Relaxed crystal structures

CdSO4·H2O (P21/c), relaxed in r2SCAN+rVV10:
{"group": "P2_1/c", "cell": {"a": 7.444, "b": 7.411, "c": 7.999, "beta": 120.85}, "sites": [["Cd", "4e", 0.2103, 0.2372, 0.2661], ["H", "4e", 0.2077, 0.5217, 0.026], ["H", "4e", 0.4292, 0.0695, 0.6306], ["S", "4e", 0.2558, 0.6203, 0.5145], ["O", "4e", 0.1143, 0.7327, 0.0068], ["O", "4e", 0.1258, -0.0042, 0.8428], ["O", "4e", 0.2776, 0.0973, 0.5487], ["O", "4e", 0.3309, 0.5128, 0.6961], ["O", "4e", 0.4359, 0.698, 0.5132]]}

Ge2(SH)2S3 (P-1), relaxed in r2SCAN+rVV10:
{"group": "P-1", "cell": {"a": 8.645, "b": 9.629, "c": 10.166, "alpha": 85.46, "beta": 63.48, "gamma": 89.94}, "sites": [["Ge", "2i", 0.7545, 0.8251, 0.763], ["Ge", "2i", 0.7034, 0.4952, 0.68], ["Ge", "2i", 0.6371, 0.7844, 0.4861], ["Ge", "2i", 0.3442, 0.6945, 0.8509], ["S", "2i", 0.8653, 0.6155, 0.7536], ["S", "2i", 0.3545, 0.7838, 0.6381], ["S", "2i", 0.7922, 0.9281, 0.5461], ["S", "2i", 0.4264, 0.4752, 0.8477], ["S", "2i", 0.4818, 0.8296, 0.9358], ["S", "2i", 0.7408, 0.5723, 0.4547], ["S", "2i", 0.9119, 0.9502, 0.8351], ["S", "2i", 0.8031, 0.283, 0.6555], ["S", "2i", 0.6655, 0.8665, 0.2659], ["S", "2i", 0.0697, 0.6789, 0.0169], ["H", "2i", 0.8583, 0.0728, 0.7981], ["H", "2i", 0.6521, 0.227, 0.6696], ["H", "2i", 0.677, 0.7353, 0.2235], ["H", "2i", 0.055, 0.8182, 1.0044]]}

Ge2(SH)2S3 (Fdd2), relaxed in r2SCAN+rVV10:
{"group": "Fdd2", "cell": {"a": 21.521, "b": 9.11, "c": 8.383}, "sites": [["Ge", "16b", 0.082, 0.9876, 0.833], ["S", "8a", 0, 0, -0.0063], ["S", "16b", 0.1646, 1.007, 0.9928], ["S", "16b", 0.0727, 0.1546, 0.6441], ["H", "16b", 0.1192, 0.094, 0.5567]]}

CsGe4(SeH)3Se7 (R3), relaxed in r2SCAN+rVV10:
{"group": "R3", "cell": {"a": 10.045, "c": 19.132}, "sites": [["Cs", "3a", 0, 0, 0.75], ["Ge", "3a", 0, 0, 0.1217], ["Ge", "9b", 0.2233, 0.0345, 0.9591], ["Se", "3a", 0, 0, 0.2409], ["Se", "9b", 0.2353, 0.022, 0.0817], ["Se", "9b", 0.7569, 0.9628, 0.9115], ["Se", "9b", 0.4667, 0.091, 0.9195], ["H", "9b", 0.4191, 0.9215, 0.9194]]}

CsSi4(SeH)3Se7 (R3), relaxed in r2SCAN+rVV10:
{"group": "R3", "cell": {"a": 9.932, "c": 19.096}, "sites": [["Cs", "3a", 0, 0, 0.75], ["Si", "3a", 0, 0, 0.1171], ["Si", "9b", 0.2203, 0.0357, 0.9596], ["Se", "3a", 0, 0, 0.2321], ["Se", "9b", 0.233, 0.0294, 0.0784], ["Se", "9b", 0.7615, 0.9614, 0.9145], ["Se", "9b", 0.4563, 0.0917, 0.9188], ["H", "9b", 0.4105, 0.9209, 0.9151]]}

KSi4(SeH)3Se7 (P-1), relaxed in r2SCAN+rVV10:
{"group": "P-1", "cell": {"a": 8.7, "b": 11.33, "c": 10.555, "alpha": 81.18, "beta": 64.82, "gamma": 75.4}, "sites": [["K", "2i", 0.9037, 0.9452, 0.2137], ["Si", "2i", 0.675, 0.805, 0.7678], ["Si", "2i", 0.6995, 0.5041, 0.6875], ["Si", "2i", 0.5515, 0.7503, 0.4945], ["Si", "2i", 0.2856, 0.6897, 0.8452], ["Se", "2i", 0.8345, 0.6096, 0.7608], ["Se", "2i", 0.2626, 0.7654, 0.637], ["Se", "2i", 0.6761, 0.8792, 0.5497], ["Se", "2i", 0.4242, 0.4901, 0.8427], ["Se", "2i", 0.389, 0.8159, 0.9242], ["Se", "2i", 0.7164, 0.5588, 0.4644], ["Se", "2i", 0.7725, 0.9315, 0.835], ["Se", "2i", 0.8626, 0.3108, 0.6644], ["Se", "2i", 0.5681, 0.8092, 0.2726], ["Se", "2i", 0.0128, 0.692, 0.0101], ["H", "2i", 0.7086, 0.2601, 0.694], ["H", "2i", 0.4684, 0.9336, 0.3172], ["H", "2i", -0.0756, 0.7826, 0.9251]]}

CsSi4(SeH)3Se7 (P1), relaxed in r2SCAN+rVV10:
{"group": "P1", "cell": {"a": 8.495, "b": 8.543, "c": 8.577, "alpha": 106.26, "beta": 109.2, "gamma": 107.6}, "sites": [["Cs", "1a", 0.269, 0.423, 0.808], ["Si", "1a", 0.2467, 0.2305, 0.2405], ["Si", "1a", 0.0949, 0.8692, 0.8087], ["Si", "1a", 0.8067, 0.0885, 0.8896], ["Si", "1a", 0.8929, 0.8083, 0.1157], ["Se", "1a", 0.355, 0.1182, 0.0467], ["Se", "1a", 0.0473, 0.3475, 0.1314], ["Se", "1a", 0.1482, 0.0426, 0.3668], ["Se", "1a", 0.6692, 0.8946, 0.9926], ["Se", "1a", 0.9707, 0.6618, 0.9078], ["Se", "1a", 0.8803, 0.961, 0.6696], ["Se", "1a", 0.5003, 0.4702, 0.4879], ["Se", "1a", 0.1724, 0.7335, 0.6085], ["Se", "1a", 0.598, 0.1765, 0.745], ["Se", "1a", 0.7486, 0.6088, 0.2032], ["H", "1a", 0.4494, 0.603, 0.4325], ["H", "1a", 0.4407, 0.9949, 0.6793], ["H", "1a", 0.9264, 0.6625, 0.3763]]}

Tl3(SeO3)(OH) (R3m), relaxed in r2SCAN:
{"group": "R3m", "cell": {"a": 8.004, "c": 9.763}, "sites": [["Tl", "9b", 0.8342, 0.1658, 0.167], ["Se", "3a", 0, 0, 0.4391], ["O", "9b", 0.1106, 0.8894, 0.362], ["O", "3a", 0, 0, 0.0773], ["H", "3a", 0, 0, 0.9785]]}

KSi4(SeH)3Se7 (R3), relaxed in r2SCAN+rVV10:
{"group": "R3", "cell": {"a": 9.869, "c": 18.449}, "sites": [["K", "3a", 0, 0, 0.75], ["Si", "3a", 0, 0, 0.1222], ["Si", "9b", 0.2215, 0.0368, 0.9588], ["Se", "3a", 0, 0, 0.2414], ["Se", "9b", 0.2339, 0.0294, 0.0814], ["Se", "9b", 0.7617, 0.961, 0.9103], ["Se", "9b", 0.4632, 0.0953, 0.9218], ["H", "9b", 0.4172, 0.923, 0.9214]]}

RbSi4(SeH)3Se7 (P1), relaxed in r2SCAN+rVV10:
{"group": "P1", "cell": {"a": 8.479, "b": 8.42, "c": 8.494, "alpha": 105.9, "beta": 109.1, "gamma": 107.89}, "sites": [["Rb", "1a", 0.269, 0.428, 0.805], ["Si", "1a", 0.2485, 0.2411, 0.2417], ["Si", "1a", 0.0981, 0.8764, 0.8085], ["Si", "1a", 0.8092, 0.0982, 0.8874], ["Si", "1a", 0.8923, 0.8136, 0.1167], ["Se", "1a", 0.3586, 0.1298, 0.0469], ["Se", "1a", 0.0505, 0.3604, 0.1299], ["Se", "1a", 0.1476, 0.0507, 0.3695], ["Se", "1a", 0.6691, 0.9008, 0.991], ["Se", "1a", 0.9724, 0.6667, 0.9091], ["Se", "1a", 0.8861, 0.9722, 0.6675], ["Se", "1a", 0.5003, 0.4825, 0.4934], ["Se", "1a", 0.1731, 0.7324, 0.6083], ["Se", "1a", 0.598, 0.1839, 0.7386], ["Se", "1a", 0.7437, 0.6106, 0.2035], ["H", "1a", 0.4508, 0.6183, 0.4381], ["H", "1a", 0.4426, 0.9989, 0.6754], ["H", "1a", 0.9213, 0.6602, 0.375]]}

(H3O)ReO4 (P41), relaxed in r2SCAN+rVV10:
{"group": "P4_1", "cell": {"a": 5.931, "c": 11.341}, "sites": [["Re", "4a", 0.257, 0.7643, 0], ["O", "4a", 0.4548, 0.8961, 0.0897], ["O", "4a", 0.0452, 0.6447, 0.086], ["O", "4a", 0.3882, 0.5576, 0.9219], ["O", "4a", 0.1414, 0.962, 0.9038], ["O", "4a", 0.7453, 0.7627, 0.2389], ["H", "4a", 0.6213, 0.8207, 0.1857], ["H", "4a", 0.8766, 0.7229, 0.1868], ["H", "4a", 0.7872, 0.877, 0.3009]]}

CsSi4(SeH)3Se7 (R3), relaxed in r2SCAN:
{"group": "R3", "cell": {"a": 10.109, "c": 19.527}, "sites": [["Cs", "3a", 0, 0, 0.75], ["Si", "3a", 0, 0, 0.1147], ["Si", "9b", 0.2163, 0.0337, 0.9601], ["Se", "3a", 0, 0, 0.2269], ["Se", "9b", 0.2295, 0.0301, 0.0763], ["Se", "9b", 0.7663, 0.9634, 0.9158], ["Se", "9b", 0.4475, 0.0867, 0.9196], ["H", "9b", 0.4027, 0.9199, 0.9144]]}

CsSi4(SeH)3Se7 (P-1), relaxed in r2SCAN+rVV10:
{"group": "P-1", "cell": {"a": 8.593, "b": 12.063, "c": 10.384, "alpha": 82.45, "beta": 65.8, "gamma": 73.24}, "sites": [["Cs", "2i", 0.8888, 0.9481, 0.2158], ["Si", "2i", 0.647, 0.7967, 0.7865], ["Si", "2i", 0.7007, 0.5106, 0.6844], ["Si", "2i", 0.5215, 0.7442, 0.5064], ["Si", "2i", 0.2694, 0.6792, 0.8577], ["Se", "2i", 0.8267, 0.6118, 0.7654], ["Se", "2i", 0.2346, 0.7506, 0.6511], ["Se", "2i", 0.6243, 0.8714, 0.5753], ["Se", "2i", 0.4299, 0.4914, 0.8403], ["Se", "2i", 0.3643, 0.7975, 0.9487], ["Se", "2i", 0.708, 0.5646, 0.4622], ["Se", "2i", 0.7447, 0.9159, 0.8547], ["Se", "2i", 0.8836, 0.3288, 0.6503], ["Se", "2i", 0.5289, 0.7997, 0.2844], ["Se", "2i", -0.0019, 0.6738, 0.0192], ["H", "2i", 0.7324, 0.2805, 0.6764], ["H", "2i", 0.4054, 0.915, 0.3253], ["H", "2i", 0.9039, 0.7685, 0.9428]]}
